Relaxed surfaces of HfTi2N3 (Immm)

Miller indices refer to the conventional cell with roughly a = 3.1 Å, b = 4.4 Å, c = 9.2 Å. A slab's termination, or an adsorbate's site, needn't be the most stable one. Unless it was free, the lattice is the bulk crystal's, which may come from another functional.

A (103) slab (5 Hf, 15 N and 10 Ti atoms), relaxed in r2SCAN:
30
Lattice="4.3465 0 0 -2.1732 6.5256 0 0 0 23.7587" pbc="T T F"
N 0 0.035 7.497
N 2.173 2.14 7.488
N 0 4.352 7.464
Hf 2.173 4.372 7.571
Ti 2.173 0.028 7.689
Ti 0 2.108 7.688
N 0 2.178 9.722
Hf 2.173 2.178 9.725
Ti 0 4.384 9.71
N 2.173 4.372 9.684
N 0 6.503 9.695
Ti 2.173 6.499 9.688
N 0 4.321 11.84
Ti 0 2.194 11.897
N 2.173 2.201 11.918
Ti 2.173 4.327 11.861
Hf 0 6.524 11.879
N 2.173 6.524 11.879
Ti 2.173 2.137 14.049
Hf 0 4.344 14.033
N 2.173 4.344 14.036
Ti 0 0.023 14.071
N 2.173 0.019 14.064
N 0 2.149 14.074
Ti 2.173 4.414 16.071
Ti 0 6.494 16.07
Hf 0 2.15 16.188
N 2.173 2.17 16.294
N 0 4.382 16.271
N 2.173 6.486 16.262

A (010) slab (5 Hf, 15 N and 10 Ti atoms), relaxed in r2SCAN:
30
Lattice="3.0767 0 0 0 9.2271 0 0 0 23.6929" pbc="T T F"
N 1.538 1.582 7.453
N 1.538 4.614 7.458
N 1.538 7.645 7.453
Hf 0 0 7.567
Ti 0 3.097 7.653
Ti 0 6.13 7.653
N 0 0 9.64
Ti 1.538 1.585 9.668
N 0 3.039 9.701
Hf 1.538 4.614 9.696
N 0 6.188 9.701
Ti 1.538 7.642 9.668
Hf 0 0 11.846
N 1.538 1.565 11.846
Ti 0 3.023 11.846
N 1.538 4.614 11.846
Ti 0 6.204 11.846
N 1.538 7.662 11.846
Ti 1.538 1.585 14.025
N 0 3.039 13.992
Hf 1.538 4.614 13.997
N 0 6.188 13.992
Ti 1.538 7.642 14.025
N 0 0 14.052
Ti 0 3.097 16.04
Ti 0 6.13 16.04
Hf 0 0 16.126
N 1.538 1.582 16.24
N 1.538 4.614 16.235
N 1.538 7.645 16.24

A (105) slab (7 Hf, 21 N and 14 Ti atoms), relaxed in r2SCAN:
42
Lattice="4.3465 0 0 -2.1732 8.9692 0 0 0 25.6207" pbc="T T F"
N 2.173 1.792 7.475
Ti 0 1.892 7.693
N 0 3.831 8.007
Hf 2.173 3.829 8.15
N 2.173 5.908 8.6
Ti 0 5.806 8.79
N 0 7.838 9.135
Ti 2.173 7.763 9.283
N 0 1.042 9.527
Hf 2.173 0.976 9.457
Ti 0 3.196 10.194
N 2.173 3.196 10.154
N 0 5.284 10.717
Ti 2.173 5.303 10.732
Hf 0 7.434 11.322
N 2.173 7.401 11.286
Ti 0 0.566 11.64
N 2.173 0.568 11.748
N 0 2.623 12.21
Ti 2.173 2.6 12.222
Hf 0 4.746 12.81
N 2.173 4.746 12.81
N 0 6.87 13.411
Ti 2.173 6.892 13.399
N 2.173 8.925 13.872
Ti 0 8.926 13.981
Hf 0 2.058 14.299
N 2.173 2.092 14.335
N 0 4.208 14.903
Ti 2.173 4.189 14.888
Ti 0 6.297 15.426
N 2.173 6.297 15.467
N 0 8.451 16.094
Hf 2.173 8.517 16.164
Ti 2.173 1.729 16.337
N 0 1.654 16.486
Ti 0 3.687 16.83
N 2.173 3.585 17.021
Hf 2.173 5.663 17.471
N 0 5.662 17.613
Ti 0 7.6 17.928
N 2.173 7.701 18.146
